Relaxed surfaces of PdBi3 (Ccce)

Miller indices refer to the conventional cell with roughly a = 19.5 Å, b = 6.7 Å, c = 6.7 Å. A slab's termination, or an adsorbate's site, needn't be the most stable one. Unless it was free, the lattice is the bulk crystal's, which may come from another functional.

A (100) slab with O added as an adsorbate (12 Bi, 1 O and 4 Pd atoms), relaxed in RPBE with the first 10 atoms held:
17
Lattice="6.7169 0 0 0 6.7317 0 0 0 21.1813" pbc="T T F"
Bi 6.245 0.502 5.957
Bi 3.83 2.864 5.957
Bi 0.472 3.868 5.957
Bi 2.886 6.229 5.957
Pd 1.679 1.683 7.517
Pd 5.038 5.049 7.517
Bi 0 0.04 9.341
Bi 3.358 3.326 9.341
Bi 0 3.406 9.341
Bi 3.358 6.691 9.341
Pd 4.998 1.671 11.101
Pd 1.679 5.004 11.143
Bi 2.759 2.728 12.616
Bi 0.054 0.12 12.825
Bi 6.234 3.582 12.868
Bi 3.57 6.21 12.922
O 4.102 4.085 13.726

A (100) slab with O added as an adsorbate (12 Bi, 1 O and 4 Pd atoms), relaxed in RPBE with the first 10 atoms held:
17
Lattice="6.7169 0 0 0 6.7317 0 0 0 21.1813" pbc="T T F"
Bi 6.245 0.502 5.957
Bi 3.83 2.864 5.957
Bi 0.472 3.868 5.957
Bi 2.886 6.229 5.957
Pd 1.679 1.683 7.517
Pd 5.038 5.049 7.517
Bi 0 0.04 9.341
Bi 3.358 3.326 9.341
Bi 0 3.406 9.341
Bi 3.358 6.691 9.341
Pd 1.644 5.106 10.975
Pd 5.104 1.592 11.266
O 1.966 2.947 12.352
Bi 3.81 6.022 12.644
Bi 0.329 0.089 12.836
Bi 6.568 3.602 12.831
Bi 3.529 2.228 13.598

A (100) slab (12 Bi and 4 Pd atoms), relaxed in RPBE with the first 10 atoms held:
16
Lattice="6.7169 0 0 0 6.7317 0 0 0 21.1813" pbc="T T F"
Bi 6.245 0.502 5.957
Bi 3.83 2.864 5.957
Bi 0.472 3.868 5.957
Bi 2.886 6.229 5.957
Pd 1.679 1.683 7.517
Pd 5.038 5.049 7.517
Bi 0 0.04 9.341
Bi 3.358 3.326 9.341
Bi 0 3.406 9.341
Bi 3.358 6.691 9.341
Pd 5.042 1.681 11.156
Pd 1.675 5.051 11.16
Bi 0.393 0.422 12.772
Bi 2.961 2.937 12.759
Bi 6.319 3.795 12.77
Bi 3.762 6.308 12.765

A (100) slab with OH added as an adsorbate (12 Bi, 1 H, 1 O and 4 Pd atoms), relaxed in RPBE with the first 10 atoms held:
18
Lattice="6.7169 0 0 0 6.7317 0 0 0 21.1813" pbc="T T F"
Bi 6.245 0.502 5.957
Bi 3.83 2.864 5.957
Bi 0.472 3.868 5.957
Bi 2.886 6.229 5.957
Pd 1.679 1.683 7.517
Pd 5.038 5.049 7.517
Bi 0 0.04 9.341
Bi 3.358 3.326 9.341
Bi 0 3.406 9.341
Bi 3.358 6.691 9.341
Pd 5.028 1.742 11.213
Pd 1.738 5.036 11.173
Bi 0.65 0.677 12.663
Bi 6.267 3.954 12.727
Bi 3.886 6.248 12.741
Bi 3.014 2.998 12.871
O 6.677 0.082 14.664
H 0.698 0.158 15.295

A (100) slab (12 Bi and 4 Pd atoms), relaxed in RPBE with the first 10 atoms held:
16
Lattice="6.7169 0 0 0 6.7317 0 0 0 21.1813" pbc="T T F"
Bi 6.245 0.502 5.957
Bi 3.83 2.864 5.957
Bi 0.472 3.868 5.957
Bi 2.886 6.229 5.957
Pd 1.679 1.683 7.517
Pd 5.038 5.049 7.517
Bi 0 0.04 9.341
Bi 3.358 3.326 9.341
Bi 0 3.406 9.341
Bi 3.358 6.691 9.341
Pd 5.032 1.685 11.166
Pd 1.684 5.049 11.164
Bi 0.477 0.503 12.719
Bi 2.885 2.861 12.734
Bi 6.241 3.874 12.723
Bi 3.834 6.228 12.739
